Relaxed structures from a DFT study of these cases:
- an O vacancy near the interface of amorphous SiO2 on amorphous InGaZnO4 (model 2)
- an O vacancy with added 2 F near the interface of amorphous SiO2 on amorphous InGaZnO4 (model 2)

They can include metastable forms and reference structures, such as a clean host or a free molecule. Learned potentials proposed many of the starting structures, and made any amorphous part.

A periodic cell (F2Ga20In20O149Si35Zn20), relaxed in HSE06:
246
Lattice="11 0 0 0 11 0 0 0 26.7144" pbc="T T T"
In 0.045 9.09 0.041
In 8.575 6.091 0.121
O 3.526 9.132 0.098
Zn 9.077 1.217 0.204
O 7.048 1.488 0.243
Zn 10.701 3.613 0.648
O 6.726 6.978 0.726
F 7.031 3.942 0.77
O 6.785 9.529 0.936
Zn 5.901 0.236 0.985
O 9.786 10.569 0.979
Ga 2.568 10.584 1.119
Zn 2.707 7.623 1.199
O 9.745 7.798 1.231
Zn 2.358 2.632 1.7
O 3.987 6.313 1.709
O 4.251 0.064 1.823
O 9.518 2.455 1.777
O 1.467 9.222 1.799
O 1.007 4.139 2.062
O 9.058 5.348 2.074
O 1.663 0.915 2.173
In 8.505 9.273 2.228
Zn 10.586 0.787 2.428
Zn 10.736 6.578 2.372
In 5.768 6.662 2.571
In 7.928 3.425 2.682
O 3.549 3.393 2.947
O 1.521 6.888 2.928
In 2.871 5.306 3.187
O 6.611 2.032 3.436
O 7.505 7.67 3.432
Ga 4.576 10.301 3.493
O 8.94 10.831 3.526
Ga 1.66 8.632 3.634
O 6.782 5.101 3.661
O 3.546 8.8 3.733
Ga 8.509 6.015 3.821
O 6.367 10.208 3.804
In 0.113 3.645 3.854
Zn 4.8 2.434 4.028
O 0.16 1.669 4.232
Zn 1.927 0.864 4.281
O 9.18 4.088 4.405
O 4.464 6.297 4.413
O 10.098 6.733 4.403
O 3.875 0.654 4.535
Ga 7.367 0.671 4.455
O 0.936 10.039 4.618
Zn 10.099 0.118 5.139
O 1.56 4.693 5.096
Zn 6.903 8.693 5.119
Ga 5.743 5.175 5.336
Ga 3.729 7.739 5.462
O 1.802 7.812 5.547
O 4.568 3.697 5.593
O 8.638 1.357 5.657
O 5.042 9.025 5.987
In 0.264 6.38 6.12
O 6.655 6.744 6.135
O 8.324 9.581 6.11
Ga 2.78 3.668 6.154
O 6.187 0.974 6.282
O 2.339 1.866 6.271
In 9.024 3.26 6.41
O 7.054 4.24 6.412
In 4.336 0.068 6.541
Ga 1.109 9.514 6.468
O 0.01 0.004 6.917
O 3.966 6.699 7.037
O 9.559 5.335 7.09
Zn 7.878 0.401 7.306
Zn 6.172 2.708 7.289
Ga 7.746 5.809 7.326
O 2.707 9.909 7.282
Ga 0.889 1.525 7.413
O 10.866 3.043 7.401
O 10.88 8.351 7.442
Zn 5.561 7.757 7.508
Ga 9.057 8.849 7.587
O 2.824 4.149 7.914
O 8.058 2.29 8.148
O 1.055 6.116 8.175
O 8.216 7.408 8.348
Ga 2.963 5.988 8.379
O 4.412 0.629 8.613
Zn 10.934 4.552 8.623
O 8.377 10.126 8.797
Zn 3.33 2.53 8.888
O 5.413 3.085 9.02
O 1.646 1.485 9.091
O 7.181 5.277 9.067
O 5.421 8.752 9.076
Ga 0.647 7.834 9.233
In 3.544 9.717 9.194
O 2.557 7.749 9.55
Ga 8.604 2.704 9.833
O 4.172 5.784 9.821
Ga 8.691 6.203 9.831
Ga 5.652 4.672 9.927
O 0.49 9.585 10.049
O 9.481 4.4 10.145
Zn 9.818 10.579 10.053
O 9.956 1.513 10.202
O 10.301 7.1 10.235
In 7.029 8.986 10.31
In 5.296 1.367 10.416
Ga 0.688 1.984 10.55
O 3.709 2.643 10.861
O 1.034 3.781 10.919
O 7.356 2.159 11.123
O 3.462 10.549 11.083
Ga 3.682 7.069 11.159
O 7.849 7.15 11.189
O 6.085 10.653 11.308
O 8.702 9.748 11.543
Ga 2.735 3.88 11.699
O 5.936 4.757 11.752
In 1.545 10.091 11.76
Zn 10.554 4.649 11.941
O 5.265 7.865 11.916
O 0.917 1.086 12.129
O 2.996 5.649 12.258
In 9.628 7.953 12.262
O 2.667 8.237 12.282
In 7.604 0.401 12.471
Zn 6.916 3.393 12.697
O 10.736 6.302 12.831
In 6.666 6.428 12.788
In 4.359 9.635 12.78
Zn 1.443 6.991 13.154
O 0.266 9.059 13.294
O 6.189 1.836 13.525
O 2.619 3.381 13.467
O 8.075 4.71 13.585
O 10.335 3.437 13.651
O 8.132 7.583 13.846
O 2.415 10.444 13.823
O 8.944 0.663 13.902
In 0.958 2.091 13.915
O 5.581 10.478 14.187
In 3.479 5.038 14.287
O 5.276 6.179 14.44
Si 1.103 9.817 14.495
Si 9.169 4.067 14.62
Si 5.614 0.98 14.785
O 0.144 0.025 15.034
O 2.144 6.444 15.028
Si 9.504 10.942 15.196
O 4.165 1.521 15.274
Si 8.127 8.083 15.384
O 8.958 9.45 15.402
O 8.313 2.999 15.492
O 3.987 8.173 15.63
Si 5.277 7.199 15.735
O 1.398 8.843 15.742
O 1.649 2.429 15.758
O 9.852 4.992 15.785
O 6.557 8.141 15.807
Si 2.477 7.687 16.022
O 6.599 1.123 16.078
Si 3.167 2.385 16.182
O 3.87 3.961 16.2
O 9.175 0.752 16.545
Si 7.978 1.83 16.548
O 8.778 7.169 16.521
O 5.091 6.19 16.985
Si 9.376 5.803 17.106
Si 4.662 4.712 17.465
O 2.476 7.331 17.578
O 3.173 1.923 17.716
O 5.941 3.867 17.867
O 8.263 5.012 17.967
O 7.957 2.383 18.067
O 10.534 6.19 18.16
O 0.737 0.786 18.396
Si 7.397 3.803 18.577
O 3.684 4.772 18.717
Si 2.022 1.728 18.828
Si 2.56 7.827 19.112
O 2.935 9.388 19.219
O 9.772 9.813 19.231
O 1.437 3.146 19.322
Si 10.831 0.033 19.525
Si 10.835 6.54 19.718
O 1.148 7.463 19.779
O 3.678 7.034 19.948
O 2.86 0.955 19.987
O 7.324 3.892 20.183
Si 3.801 5.451 20.19
O 9.999 1.153 20.365
O 9.693 7.458 20.431
Si 2.52 10.431 20.398
O 0.078 5.123 20.485
O 0.927 10.355 20.512
Si 9.267 9.014 20.597
Si 1.243 4.005 20.68
O 5.219 5.238 20.86
O 2.607 4.801 21.047
O 7.687 9.079 20.987
Si 6.47 4.433 21.461
O 7.807 0.589 21.841
Si 9.429 0.611 21.788
O 0.977 2.919 21.838
O 3.163 10.034 21.798
O 9.828 9.996 21.819
Si 7.257 10.087 22.218
O 5.898 3.203 22.321
O 5.675 9.972 22.33
O 7.303 5.452 22.369
O 4.336 1.153 22.814
Si 4.268 10.551 22.838
O 10.068 1.509 22.961
Si 0.452 2.314 23.225
O 8.734 7.492 23.368
Si 5.05 2.439 23.45
O 9.613 5.113 23.459
Si 8.232 5.957 23.59
O 7.879 9.851 23.706
O 1.413 1.312 24.073
O 3.856 3.386 24.058
O 0.393 3.526 24.27
O 0.978 6.045 24.254
O 3.88 10.008 24.303
Si 8.864 8.751 24.376
Si 10.786 4.978 24.526
O 5.985 2.002 24.68
O 3.232 7.452 24.736
O 10.326 9.176 24.836
O 7.595 5.803 25.04
Si 2.104 6.452 25.338
Si 3.997 8.764 25.32
F 7.905 3.248 25.435
O 5.58 8.431 25.435
Si 3.572 3.634 25.627
Si 1.305 1.385 25.698
O 2.845 5.061 25.846
O 8.152 8.328 25.805
Si 6.495 2.774 26.074
O 10.298 5.051 26.091
O 10.905 1.926 26.295
O 2.518 2.468 26.268
O 1.605 10.91 26.273
O 4.981 3.432 26.424
O 1.358 7.225 26.548
Si 6.714 8.333 26.543
